Relaxed surfaces of Fe2Co (P4/mmm)

Miller indices refer to the conventional cell with roughly a = 2.8 Å, c = 8.6 Å. A slab's termination, or an adsorbate's site, needn't be the most stable one. Unless it was free, the lattice is the bulk crystal's, which may come from another functional.

A (103) slab (12 Co and 24 Fe atoms, net moment 89 μB), relaxed in r2SCAN:
36
Lattice="2.8341 0 0 0 12.0771 0 0 0 24.248" pbc="T T F"
Fe 0 1.979 7.1
Fe 1.417 4.042 7.072
Fe 0 6.095 7.136
Fe 0 10.084 7.107
Co 1.417 -0.001 7.152
Co 1.417 8.082 7.189
Fe 0 0.011 9.077
Fe 1.417 2.058 9.095
Fe 0 4.087 9.111
Co 1.417 6.08 9.12
Fe 0 8.09 9.104
Co 1.417 10.088 9.102
Fe 1.417 0.054 11.121
Fe 0 2.091 11.136
Co 1.417 4.094 11.126
Fe 0 6.094 11.125
Co 1.417 8.09 11.117
Fe 0 10.096 11.102
Fe 0 0.092 13.146
Co 1.417 2.097 13.131
Fe 0 4.094 13.123
Co 1.417 6.093 13.122
Fe 0 8.097 13.112
Fe 1.417 10.133 13.127
Co 1.417 0.099 15.146
Fe 0 2.098 15.144
Co 1.417 4.107 15.128
Fe 0 6.1 15.137
Fe 1.417 8.13 15.153
Fe 0 10.177 15.171
Fe 0 0.104 17.141
Co 1.417 2.106 17.059
Fe 0 4.092 17.112
Fe 0 8.209 17.148
Co 1.417 10.188 17.096
Fe 1.417 6.146 17.176

A (110) slab (12 Co and 24 Fe atoms, net moment 89.2 μB), relaxed in r2SCAN:
36
Lattice="4.008 0 0 0 8.5771 0 0 0 24.1601" pbc="T T F"
Fe 2.004 4.289 6.982
Fe 0 0 7.068
Fe 0 2.806 7.1
Fe 0 5.771 7.1
Co 2.004 1.418 7.155
Co 2.004 7.159 7.155
Fe 2.004 0 9.073
Co 0 1.41 9.083
Fe 2.004 2.835 9.06
Fe 0 4.289 9.053
Fe 2.004 5.742 9.06
Co 0 7.167 9.083
Fe 0 0 11.085
Co 2.004 1.417 11.082
Fe 0 2.832 11.077
Fe 2.004 4.289 11.084
Fe 0 5.745 11.077
Co 2.004 7.16 11.082
Fe 2.004 0 13.075
Co 0 1.417 13.078
Fe 2.004 2.832 13.083
Fe 0 4.289 13.076
Fe 2.004 5.745 13.083
Co 0 7.16 13.078
Fe 0 0 15.087
Co 2.004 1.41 15.077
Fe 0 2.835 15.1
Fe 2.004 4.289 15.107
Fe 0 5.742 15.1
Co 2.004 7.167 15.077
Co 0 1.418 17.005
Co 0 7.159 17.005
Fe 2.004 0 17.092
Fe 2.004 2.806 17.06
Fe 2.004 5.771 17.06
Fe 0 4.289 17.178

A (102) slab (20 Co and 40 Fe atoms, net moment 149.4 μB), relaxed in r2SCAN:
60
Lattice="2.8341 0 0 0 20.5616 0 0 0 25.9622" pbc="T T F"
Fe 1.417 2.861 7.191
Fe 0 0.812 7.496
Fe 0 11.053 7.574
Co 1.417 9.134 7.934
Co 1.417 19.422 7.933
Fe 0 7.154 8.256
Fe 0 17.456 8.26
Co 1.417 5.176 8.658
Co 1.417 15.508 8.724
Fe 0 13.534 8.994
Fe 0 3.241 9.085
Fe 1.417 11.533 9.439
Fe 1.417 1.244 9.455
Fe 0 9.51 9.827
Fe 0 19.797 9.818
Co 1.417 7.538 10.202
Co 1.417 17.839 10.217
Fe 0 5.579 10.579
Fe 0 15.871 10.601
Co 1.417 3.625 11.045
Co 1.417 13.909 10.999
Fe 0 1.674 11.448
Fe 0 11.959 11.428
Fe 1.417 9.954 11.808
Fe 1.417 20.233 11.819
Fe 0 7.946 12.166
Fe 0 18.229 12.178
Co 1.417 5.987 12.557
Co 1.417 16.267 12.578
Fe 0 4.031 12.981
Fe 0 14.311 12.981
Co 1.417 2.074 13.405
Co 1.417 12.356 13.384
Fe 0 0.115 13.796
Fe 0 10.393 13.784
Fe 1.417 8.39 14.143
Fe 1.417 18.668 14.154
Fe 0 6.388 14.514
Fe 0 16.663 14.534
Co 1.417 4.436 14.917
Co 1.417 14.714 14.963
Fe 0 2.482 15.383
Fe 0 12.752 15.361
Co 1.417 10.784 15.745
Co 1.417 0.523 15.76
Fe 0 8.826 16.144
Fe 0 19.113 16.136
Fe 1.417 6.817 16.507
Fe 1.417 17.089 16.524
Fe 0 4.82 16.877
Fe 0 15.089 16.968
Co 1.417 13.115 17.238
Co 1.417 2.885 17.304
Fe 0 0.908 17.706
Fe 0 11.166 17.702
Co 1.417 9.201 18.029
Co 1.417 19.489 18.028
Fe 0 17.569 18.389
Fe 0 7.25 18.466
Fe 1.417 5.2 18.772

A (001) slab (4 Co and 8 Fe atoms, net moment 30.6 μB), relaxed in r2SCAN with the first 6 atoms held:
12
Lattice="2.8341 0 0 0 2.8341 0 0 0 29.8333" pbc="T T F"
Fe 0 0 11.359
Co 1.417 1.417 12.77
Fe 0 0 14.186
Fe 1.417 1.417 15.647
Fe 0 0 17.108
Co 1.417 1.417 18.525
Fe 1.417 1.417 7.088
Fe 0 0 8.511
Co 1.417 1.417 9.957
Fe 0 0 19.922
Co 1.417 1.417 21.373
Fe 0 0 22.717

A (101) slab (8 Co and 16 Fe atoms, net moment 60.7 μB), relaxed in r2SCAN with the first 8 atoms held:
24
Lattice="2.8341 0 0 0 9.0332 0 0 0 24.0169" pbc="T T F"
Co 1.417 0.006 10.662
Fe 0 4.57 10.678
Fe 1.417 2.738 11.565
Fe 0 7.255 11.565
Fe 0 0.907 12.452
Co 1.417 5.47 12.468
Fe 0 3.681 13.369
Co 1.417 8.15 13.353
Fe 0 2.708 7.181
Co 1.417 7.3 7.183
Co 1.417 0.919 7.996
Fe 0 5.509 7.958
Fe 1.417 3.655 8.853
Fe 0 8.153 8.854
Fe 0 1.789 9.751
Co 1.417 6.35 9.776
Fe 1.417 1.852 14.272
Fe 0 6.368 14.263
Fe 0 0.002 15.144
Co 1.417 4.551 15.184
Co 1.417 7.241 16.022
Fe 0 2.744 16.107
Fe 1.417 0.816 16.904
Fe 0 5.489 16.856

A (111) slab (24 Co and 48 Fe atoms, net moment 179.9 μB), relaxed in r2SCAN:
72
Lattice="4.008 0 0 0 17.6162 0 0 0 25.8487" pbc="T T F"
Fe 0 3.744 7.22
Fe 2.004 5.349 7.402
Fe 0 14.019 7.513
Co 0 6.573 7.841
Co 2.004 15.36 7.837
Fe 2.004 7.966 8.07
Fe 0 16.719 8.075
Co 2.004 0.455 8.433
Co 0 9.275 8.466
Fe 0 1.772 8.718
Fe 2.004 10.628 8.655
Fe 2.004 3.237 8.823
Fe 0 12.031 9.024
Fe 0 4.694 9.34
Fe 2.004 13.446 9.256
Co 2.004 6.085 9.682
Co 0 14.865 9.686
Fe 0 7.463 10.025
Fe 2.004 16.245 10.011
Co 2.004 8.834 10.341
Co 0 17.611 10.342
Fe 2.004 1.393 10.623
Fe 0 10.21 10.652
Fe 0 2.813 10.945
Fe 2.004 11.615 10.952
Fe 2.004 4.231 11.266
Fe 0 13.035 11.302
Co 0 5.611 11.627
Co 2.004 14.408 11.622
Fe 2.004 6.995 11.963
Fe 0 15.79 11.965
Co 0 8.372 12.301
Co 2.004 17.177 12.279
Fe 0 0.941 12.597
Fe 2.004 9.75 12.619
Fe 2.004 2.352 12.909
Fe 0 11.161 12.939
Fe 0 3.763 13.23
Fe 2.004 12.571 13.252
Co 2.004 5.141 13.548
Co 0 13.952 13.57
Fe 0 6.518 13.886
Fe 2.004 15.339 13.884
Co 2.004 7.902 14.222
Co 0 16.721 14.227
Fe 2.004 0.478 14.546
Fe 0 9.282 14.583
Fe 0 1.898 14.897
Fe 2.004 10.699 14.903
Fe 2.004 3.303 15.197
Fe 0 12.119 15.225
Co 0 4.679 15.508
Co 2.004 13.518 15.506
Fe 2.004 6.05 15.824
Fe 0 14.883 15.838
Co 0 7.427 16.167
Co 2.004 16.264 16.163
Fe 2.004 8.818 16.508
Fe 0 0.066 16.592
Fe 2.004 1.481 16.825
Fe 0 10.276 17.025
Fe 2.004 11.74 17.13
Fe 0 2.885 17.194
Co 2.004 4.237 17.383
Co 0 13.057 17.415
Fe 0 5.547 17.779
Fe 2.004 14.409 17.774
Co 2.004 6.94 18.008
Co 0 15.769 18.012
Fe 2.004 17.11 18.336
Fe 0 8.164 18.447
Fe 2.004 9.768 18.629

A (213) slab (18 Co and 36 Fe atoms, net moment 135.9 μB), relaxed in r2SCAN:
54
Lattice="6.3372 0 0 -1.2674 9.3821 0 0 0 23.435" pbc="T T F"
Fe 4.988 3.999 7.137
Fe 0.511 5.661 7.109
Fe 1.188 0.956 7.173
Co 3.106 2.523 7.246
Fe 2.446 7.259 7.167
Co 4.385 8.804 7.214
Fe 5.079 1.527 8.195
Co 0.632 3.091 8.227
Fe 2.532 4.654 8.201
Fe 4.467 6.221 8.153
Fe 0.018 7.843 8.202
Co 1.899 9.378 8.227
Co 0.632 0.501 9.414
Fe 2.531 2.049 9.418
Co 4.428 3.603 9.401
Fe -0.004 5.157 9.398
Fe 1.911 6.738 9.393
Fe 3.806 8.324 9.398
Co 4.438 1.02 10.559
Fe -0.003 2.568 10.555
Co 1.902 4.12 10.558
Fe 3.807 5.665 10.559
Fe -0.632 7.256 10.552
Fe 1.269 8.85 10.552
Co 1.897 1.534 11.723
Fe 3.802 3.082 11.717
Co 5.707 4.63 11.712
Fe 1.27 6.187 11.716
Fe 3.169 7.773 11.717
Fe 5.067 9.359 11.719
Fe 3.797 0.499 12.876
Co 5.703 2.044 12.877
Fe 1.27 3.596 12.88
Co 3.166 5.144 12.876
Fe 5.068 6.696 12.883
Fe 0.632 8.29 12.883
Fe 1.272 1.007 14.037
Co 3.176 2.561 14.034
Fe 5.074 4.115 14.017
Co 0.636 5.663 14.021
Fe 2.532 7.223 14.037
Fe 4.426 8.808 14.042
Fe 5.072 1.51 15.234
Co 0.636 3.073 15.208
Fe 2.526 4.637 15.24
Co 4.438 6.168 15.208
Fe -0.018 7.704 15.233
Fe 1.87 9.325 15.282
Co 4.499 3.641 16.189
Co 1.952 6.742 16.221
Fe 0.756 0.503 16.326
Fe 2.617 2.165 16.298
Fe 0.079 5.208 16.262
Fe 3.891 8.287 16.268

A (116) slab (18 Co and 36 Fe atoms, net moment 136.4 μB), relaxed in r2SCAN:
54
Lattice="4.008 0 0 0 14.7697 0 0 0 23.5013" pbc="T T F"
Fe 0 1.511 7.102
Fe 0 4.015 7.118
Fe 0 6.517 7.219
Fe 0 11.419 7.19
Co 0 13.872 7.225
Co 0 8.999 7.264
Fe 2.004 0.02 8.18
Fe 2.004 2.529 8.17
Fe 2.004 5.013 8.235
Fe 2.004 9.897 8.218
Co 2.004 12.335 8.224
Co 2.004 7.433 8.269
Fe 0 0.87 9.394
Fe 0 3.34 9.433
Co 0 5.795 9.445
Fe 0 8.254 9.448
Co 0 10.695 9.431
Fe 0 13.152 9.403
Fe 2.004 1.71 10.591
Co 2.004 4.166 10.587
Fe 2.004 6.619 10.598
Co 2.004 9.064 10.591
Fe 2.004 11.517 10.563
Fe 2.004 13.998 10.578
Fe 0 0.082 11.75
Co 0 2.536 11.747
Fe 0 4.981 11.751
Co 0 7.426 11.754
Fe 0 9.88 11.752
Fe 0 12.366 11.751
Co 2.004 0.898 12.91
Fe 2.004 3.343 12.904
Co 2.004 5.796 12.914
Fe 2.004 8.251 12.91
Fe 2.004 10.734 12.923
Fe 2.004 13.215 12.939
Fe 0 1.708 14.053
Co 0 4.167 14.056
Fe 0 6.622 14.068
Fe 0 9.092 14.107
Fe 0 11.58 14.098
Co 0 14.037 14.07
Co 2.004 2.529 15.233
Fe 2.004 0.065 15.283
Fe 2.004 4.948 15.267
Fe 2.004 7.433 15.331
Fe 2.004 9.941 15.321
Co 2.004 12.396 15.278
Co 0 0.963 16.237
Fe 0 3.445 16.282
Co 0 10.86 16.277
Fe 0 13.313 16.312
Fe 0 5.947 16.383
Fe 0 8.45 16.399

A (103) slab (10 Co and 20 Fe atoms, net moment 71.9 μB), relaxed in RPBE:
30
Lattice="2.8722 0 0 0 12.2101 0 0 0 22.2969" pbc="T T F"
Fe 0 2.003 7.071
Fe 1.436 4.079 7.052
Fe 0 6.143 7.097
Fe 0 10.179 7.079
Co 1.436 8.156 7.201
Co 1.436 12.198 7.161
Fe 0 0.002 9.103
Fe 1.436 2.057 9.091
Fe 0 4.096 9.089
Co 1.436 6.119 9.116
Fe 0 8.158 9.123
Co 1.436 10.183 9.115
Fe 1.436 0.024 11.148
Fe 0 2.07 11.146
Co 1.436 4.105 11.135
Fe 0 6.129 11.148
Co 1.436 8.154 11.162
Fe 0 10.189 11.151
Fe 0 0.046 13.194
Co 1.436 2.076 13.182
Fe 0 4.101 13.174
Co 1.436 6.14 13.181
Fe 0 8.163 13.208
Fe 1.436 10.202 13.206
Co 1.436 0.061 15.136
Co 1.436 4.103 15.096
Fe 0 2.08 15.218
Fe 0 6.116 15.2
Fe 1.436 8.18 15.245
Fe 0 10.256 15.226

A (103) slab with H added as an adsorbate (30 Co, 60 Fe and 1 H atoms, net moment 214.3 μB), relaxed in RPBE with the first 54 atoms held:
91
Lattice="8.6165 0 0 0 12.2101 0 0 0 22.2969" pbc="T T F"
Fe 0 2.003 5.821
Fe 2.872 2.003 5.821
Fe 5.744 2.003 5.821
Fe 1.436 4.079 5.802
Fe 4.308 4.079 5.802
Fe 7.18 4.079 5.802
Fe 0 6.143 5.847
Fe 2.872 6.143 5.847
Fe 5.744 6.143 5.847
Fe 0 10.179 5.829
Fe 2.872 10.179 5.829
Fe 5.744 10.179 5.829
Co 1.436 12.198 5.911
Co 4.308 12.198 5.911
Co 7.18 12.198 5.911
Co 1.436 8.156 5.951
Co 4.308 8.156 5.951
Co 7.18 8.156 5.951
Fe 1.436 2.057 7.841
Fe 4.308 2.057 7.841
Fe 7.18 2.057 7.841
Fe 0 4.096 7.839
Fe 2.872 4.096 7.839
Fe 5.744 4.096 7.839
Fe 0 0.002 7.853
Fe 2.872 0.002 7.853
Fe 5.744 0.002 7.853
Co 1.436 6.119 7.866
Co 4.308 6.119 7.866
Co 7.18 6.119 7.866
Fe 0 8.158 7.873
Fe 2.872 8.158 7.873
Fe 5.744 8.158 7.873
Co 1.436 10.183 7.865
Co 4.308 10.183 7.865
Co 7.18 10.183 7.865
Fe 1.436 0.024 9.898
Fe 4.308 0.024 9.898
Fe 7.18 0.024 9.898
Fe 0 2.07 9.896
Fe 2.872 2.07 9.896
Fe 5.744 2.07 9.896
Co 1.436 4.105 9.885
Co 4.308 4.105 9.885
Co 7.18 4.105 9.885
Fe 0 6.129 9.898
Fe 2.872 6.129 9.898
Fe 5.744 6.129 9.898
Co 1.436 8.154 9.912
Co 4.308 8.154 9.912
Co 7.18 8.154 9.912
Fe 0 10.189 9.901
Fe 2.872 10.189 9.901
Fe 5.744 10.189 9.901
Fe 2.873 0.046 11.944
Fe 5.744 0.043 11.945
Fe 8.616 0.046 11.944
Co 1.436 2.077 11.931
Co 4.31 2.077 11.932
Co 7.179 2.077 11.932
Fe -0.001 4.101 11.924
Fe 2.873 4.101 11.924
Fe 5.744 4.101 11.923
Co 1.436 6.142 11.933
Co 4.308 6.142 11.932
Co 7.181 6.142 11.932
Fe 1.436 10.205 11.946
Fe 0 8.164 11.956
Fe 2.872 8.164 11.956
Fe 5.744 8.169 11.958
Fe 4.303 10.202 11.964
Fe 7.185 10.202 11.964
Co 1.436 4.104 13.845
Co 4.312 4.102 13.843
Co 7.177 4.102 13.843
Co 1.436 0.089 13.881
Co 4.302 0.057 13.882
Co 7.187 0.057 13.882
Fe 0.002 6.115 13.948
Fe 2.87 6.115 13.948
Fe 5.744 6.117 13.949
Fe 2.875 2.087 13.97
Fe 5.744 2.08 13.972
Fe 8.614 2.087 13.97
Fe 1.436 8.18 13.984
Fe 4.313 8.178 13.996
Fe 7.176 8.178 13.996
Fe 0.006 10.248 13.994
Fe 2.866 10.248 13.994
Fe 5.744 10.26 13.98
H 1.436 9.668 14.959

A (103) slab with H added as an adsorbate (30 Co, 60 Fe and 1 H atoms, net moment 214.2 μB), relaxed in RPBE with the first 54 atoms held:
91
Lattice="8.6165 0 0 0 12.2101 0 0 0 22.2969" pbc="T T F"
Fe 0 2.003 5.821
Fe 2.872 2.003 5.821
Fe 5.744 2.003 5.821
Fe 1.436 4.079 5.802
Fe 4.308 4.079 5.802
Fe 7.18 4.079 5.802
Fe 0 6.143 5.847
Fe 2.872 6.143 5.847
Fe 5.744 6.143 5.847
Fe 0 10.179 5.829
Fe 2.872 10.179 5.829
Fe 5.744 10.179 5.829
Co 1.436 12.198 5.911
Co 4.308 12.198 5.911
Co 7.18 12.198 5.911
Co 1.436 8.156 5.951
Co 4.308 8.156 5.951
Co 7.18 8.156 5.951
Fe 1.436 2.057 7.841
Fe 4.308 2.057 7.841
Fe 7.18 2.057 7.841
Fe 0 4.096 7.839
Fe 2.872 4.096 7.839
Fe 5.744 4.096 7.839
Fe 0 0.002 7.853
Fe 2.872 0.002 7.853
Fe 5.744 0.002 7.853
Co 1.436 6.119 7.866
Co 4.308 6.119 7.866
Co 7.18 6.119 7.866
Fe 0 8.158 7.873
Fe 2.872 8.158 7.873
Fe 5.744 8.158 7.873
Co 1.436 10.183 7.865
Co 4.308 10.183 7.865
Co 7.18 10.183 7.865
Fe 1.436 0.024 9.898
Fe 4.308 0.024 9.898
Fe 7.18 0.024 9.898
Fe 0 2.07 9.896
Fe 2.872 2.07 9.896
Fe 5.744 2.07 9.896
Co 1.436 4.105 9.885
Co 4.308 4.105 9.885
Co 7.18 4.105 9.885
Fe 0 6.129 9.898
Fe 2.872 6.129 9.898
Fe 5.744 6.129 9.898
Co 1.436 8.154 9.912
Co 4.308 8.154 9.912
Co 7.18 8.154 9.912
Fe 0 10.189 9.901
Fe 2.872 10.189 9.901
Fe 5.744 10.189 9.901
Fe 0 0.044 11.944
Fe 2.872 0.044 11.944
Fe 5.744 0.044 11.943
Co 1.436 2.075 11.93
Co 4.31 2.075 11.932
Co 7.179 2.075 11.932
Fe 0.001 4.102 11.924
Fe 2.872 4.102 11.924
Fe 5.744 4.102 11.927
Co 1.436 6.138 11.92
Co 4.303 6.141 11.94
Co 7.186 6.141 11.94
Fe 0 8.167 11.955
Fe 2.872 8.167 11.955
Fe 5.744 8.161 11.959
Fe 1.436 10.2 11.956
Fe 4.308 10.199 11.957
Fe 7.181 10.199 11.957
Co 1.436 4.075 13.843
Co 4.302 4.105 13.841
Co 7.186 4.105 13.841
Co 1.436 0.058 13.885
Co 4.312 0.06 13.883
Co 7.177 0.06 13.883
Fe 2.875 2.073 13.969
Fe 5.744 2.08 13.971
Fe 8.614 2.073 13.969
Fe 0.009 6.12 13.974
Fe 2.863 6.12 13.974
Fe 5.744 6.113 13.953
Fe 1.436 8.17 13.985
Fe 4.311 8.18 13.997
Fe 7.178 8.18 13.997
Fe 0.005 10.253 13.972
Fe 2.867 10.253 13.972
Fe 5.744 10.253 13.975
H 1.436 6.705 14.964

A (103) slab with H added as an adsorbate (30 Co, 60 Fe and 1 H atoms, net moment 214.3 μB), relaxed in RPBE with the first 54 atoms held:
91
Lattice="8.6165 0 0 0 12.2101 0 0 0 22.2969" pbc="T T F"
Fe 0 2.003 5.821
Fe 2.872 2.003 5.821
Fe 5.744 2.003 5.821
Fe 1.436 4.079 5.802
Fe 4.308 4.079 5.802
Fe 7.18 4.079 5.802
Fe 0 6.143 5.847
Fe 2.872 6.143 5.847
Fe 5.744 6.143 5.847
Fe 0 10.179 5.829
Fe 2.872 10.179 5.829
Fe 5.744 10.179 5.829
Co 1.436 12.198 5.911
Co 4.308 12.198 5.911
Co 7.18 12.198 5.911
Co 1.436 8.156 5.951
Co 4.308 8.156 5.951
Co 7.18 8.156 5.951
Fe 1.436 2.057 7.841
Fe 4.308 2.057 7.841
Fe 7.18 2.057 7.841
Fe 0 4.096 7.839
Fe 2.872 4.096 7.839
Fe 5.744 4.096 7.839
Fe 0 0.002 7.853
Fe 2.872 0.002 7.853
Fe 5.744 0.002 7.853
Co 1.436 6.119 7.866
Co 4.308 6.119 7.866
Co 7.18 6.119 7.866
Fe 0 8.158 7.873
Fe 2.872 8.158 7.873
Fe 5.744 8.158 7.873
Co 1.436 10.183 7.865
Co 4.308 10.183 7.865
Co 7.18 10.183 7.865
Fe 1.436 0.024 9.898
Fe 4.308 0.024 9.898
Fe 7.18 0.024 9.898
Fe 0 2.07 9.896
Fe 2.872 2.07 9.896
Fe 5.744 2.07 9.896
Co 1.436 4.105 9.885
Co 4.308 4.105 9.885
Co 7.18 4.105 9.885
Fe 0 6.129 9.898
Fe 2.872 6.129 9.898
Fe 5.744 6.129 9.898
Co 1.436 8.154 9.912
Co 4.308 8.154 9.912
Co 7.18 8.154 9.912
Fe 0 10.189 9.901
Fe 2.872 10.189 9.901
Fe 5.744 10.189 9.901
Fe 0 0.045 11.942
Fe 2.872 0.045 11.942
Fe 5.744 0.045 11.942
Co 1.436 2.083 11.939
Co 4.309 2.077 11.93
Co 7.179 2.077 11.93
Fe 2.874 4.098 11.923
Fe 5.744 4.105 11.926
Fe 8.614 4.098 11.923
Co 1.436 6.141 11.92
Co 4.304 6.143 11.938
Co 7.185 6.143 11.938
Fe 0.001 8.167 11.958
Fe 2.871 8.167 11.958
Fe 5.744 8.165 11.959
Fe 1.436 10.202 11.956
Fe 4.309 10.202 11.955
Fe 7.18 10.202 11.955
Co 4.314 4.096 13.842
Co 7.175 4.096 13.842
Co 1.436 0.061 13.885
Co 4.309 0.06 13.882
Co 7.18 0.06 13.882
Co 1.436 4.099 13.869
Fe 5.744 6.12 13.95
Fe 0 2.079 13.97
Fe 2.873 2.079 13.97
Fe 5.744 2.074 13.968
Fe 0 6.123 13.961
Fe 2.873 6.123 13.961
Fe 1.436 8.199 13.989
Fe 4.307 8.179 13.99
Fe 7.182 8.179 13.99
Fe 2.878 10.259 13.976
Fe 5.744 10.258 13.978
Fe 8.611 10.259 13.976
H 1.436 5.465 14.921

A (103) slab with N added as an adsorbate (30 Co, 60 Fe and 1 N atoms, net moment 212.7 μB), relaxed in RPBE with the first 54 atoms held:
91
Lattice="8.6165 0 0 0 12.2101 0 0 0 22.2969" pbc="T T F"
Fe 0 2.003 5.821
Fe 2.872 2.003 5.821
Fe 5.744 2.003 5.821
Fe 1.436 4.079 5.802
Fe 4.308 4.079 5.802
Fe 7.18 4.079 5.802
Fe 0 6.143 5.847
Fe 2.872 6.143 5.847
Fe 5.744 6.143 5.847
Fe 0 10.179 5.829
Fe 2.872 10.179 5.829
Fe 5.744 10.179 5.829
Co 1.436 12.198 5.911
Co 4.308 12.198 5.911
Co 7.18 12.198 5.911
Co 1.436 8.156 5.951
Co 4.308 8.156 5.951
Co 7.18 8.156 5.951
Fe 1.436 2.057 7.841
Fe 4.308 2.057 7.841
Fe 7.18 2.057 7.841
Fe 0 4.096 7.839
Fe 2.872 4.096 7.839
Fe 5.744 4.096 7.839
Fe 0 0.002 7.853
Fe 2.872 0.002 7.853
Fe 5.744 0.002 7.853
Co 1.436 6.119 7.866
Co 4.308 6.119 7.866
Co 7.18 6.119 7.866
Fe 0 8.158 7.873
Fe 2.872 8.158 7.873
Fe 5.744 8.158 7.873
Co 1.436 10.183 7.865
Co 4.308 10.183 7.865
Co 7.18 10.183 7.865
Fe 1.436 0.024 9.898
Fe 4.308 0.024 9.898
Fe 7.18 0.024 9.898
Fe 0 2.07 9.896
Fe 2.872 2.07 9.896
Fe 5.744 2.07 9.896
Co 1.436 4.105 9.885
Co 4.308 4.105 9.885
Co 7.18 4.105 9.885
Fe 0 6.129 9.898
Fe 2.872 6.129 9.898
Fe 5.744 6.129 9.898
Co 1.436 8.154 9.912
Co 4.308 8.154 9.912
Co 7.18 8.154 9.912
Fe 0 10.189 9.901
Fe 2.872 10.189 9.901
Fe 5.744 10.189 9.901
Fe 0 0.042 11.946
Fe 2.87 0.047 11.944
Fe 5.747 0.047 11.944
Co 1.436 2.078 11.931
Co 4.308 2.078 11.934
Co 7.181 2.078 11.931
Fe 0 4.104 11.92
Fe 2.873 4.101 11.927
Fe 5.744 4.101 11.927
Co 1.439 6.146 11.941
Co 4.308 6.14 11.933
Co 7.178 6.146 11.941
Fe 0 8.161 11.923
Fe 2.877 8.169 11.948
Fe 5.74 8.169 11.948
Fe 4.308 10.205 11.949
Fe 1.429 10.203 11.962
Fe 7.188 10.203 11.962
Co 1.427 4.113 13.841
Co 4.308 4.096 13.848
Co 7.189 4.113 13.841
Co 1.427 0.063 13.883
Co 4.308 0.071 13.88
Co 7.19 0.063 13.883
Fe 0 2.085 13.964
Fe 2.866 2.083 13.973
Fe 5.75 2.083 13.973
Fe 0 6.111 13.993
Fe 2.868 6.122 13.958
Fe 5.749 6.122 13.958
Fe 1.458 8.186 13.985
Fe 4.308 8.176 13.964
Fe 7.159 8.186 13.985
Fe 2.879 10.258 13.964
Fe 5.738 10.258 13.964
Fe 0 10.27 14.058
N 0 8.612 14.939

A (103) slab with N added as an adsorbate (30 Co, 60 Fe and 1 N atoms, net moment 212.8 μB), relaxed in RPBE with the first 54 atoms held:
91
Lattice="8.6165 0 0 0 12.2101 0 0 0 22.2969" pbc="T T F"
Fe 0 2.003 5.821
Fe 2.872 2.003 5.821
Fe 5.744 2.003 5.821
Fe 1.436 4.079 5.802
Fe 4.308 4.079 5.802
Fe 7.18 4.079 5.802
Fe 0 6.143 5.847
Fe 2.872 6.143 5.847
Fe 5.744 6.143 5.847
Fe 0 10.179 5.829
Fe 2.872 10.179 5.829
Fe 5.744 10.179 5.829
Co 1.436 12.198 5.911
Co 4.308 12.198 5.911
Co 7.18 12.198 5.911
Co 1.436 8.156 5.951
Co 4.308 8.156 5.951
Co 7.18 8.156 5.951
Fe 1.436 2.057 7.841
Fe 4.308 2.057 7.841
Fe 7.18 2.057 7.841
Fe 0 4.096 7.839
Fe 2.872 4.096 7.839
Fe 5.744 4.096 7.839
Fe 0 0.002 7.853
Fe 2.872 0.002 7.853
Fe 5.744 0.002 7.853
Co 1.436 6.119 7.866
Co 4.308 6.119 7.866
Co 7.18 6.119 7.866
Fe 0 8.158 7.873
Fe 2.872 8.158 7.873
Fe 5.744 8.158 7.873
Co 1.436 10.183 7.865
Co 4.308 10.183 7.865
Co 7.18 10.183 7.865
Fe 1.436 0.024 9.898
Fe 4.308 0.024 9.898
Fe 7.18 0.024 9.898
Fe 0 2.07 9.896
Fe 2.872 2.07 9.896
Fe 5.744 2.07 9.896
Co 1.436 4.105 9.885
Co 4.308 4.105 9.885
Co 7.18 4.105 9.885
Fe 0 6.129 9.898
Fe 2.872 6.129 9.898
Fe 5.744 6.129 9.898
Co 1.436 8.154 9.912
Co 4.308 8.154 9.912
Co 7.18 8.154 9.912
Fe 0 10.189 9.901
Fe 2.872 10.189 9.901
Fe 5.744 10.189 9.901
Fe 2.876 0.042 11.944
Fe 5.744 0.043 11.946
Fe 8.613 0.042 11.944
Co 1.436 2.074 11.93
Co 4.311 2.075 11.931
Co 7.178 2.075 11.931
Fe 2.874 4.098 11.922
Fe 5.744 4.098 11.922
Fe 8.615 4.098 11.922
Co 1.436 6.141 11.934
Co 4.307 6.139 11.931
Co 7.181 6.139 11.931
Fe 5.744 8.165 11.949
Fe 1.436 10.207 11.945
Fe 0.004 8.16 11.962
Fe 2.868 8.16 11.962
Fe 4.306 10.199 11.957
Fe 7.183 10.199 11.957
Co 1.436 4.094 13.838
Co 4.312 4.098 13.841
Co 7.177 4.098 13.841
Co 1.436 0.109 13.886
Co 4.303 0.052 13.881
Co 7.186 0.052 13.881
Fe 5.744 6.105 13.949
Fe 2.876 2.085 13.969
Fe 5.744 2.08 13.975
Fe 8.613 2.085 13.969
Fe 0.003 6.102 13.953
Fe 2.87 6.102 13.953
Fe 1.436 8.129 14.035
Fe 4.319 8.172 13.977
Fe 7.17 8.172 13.977
Fe 2.89 10.239 14.008
Fe 8.598 10.239 14.008
Fe 5.744 10.252 13.96
N 1.436 9.688 14.94
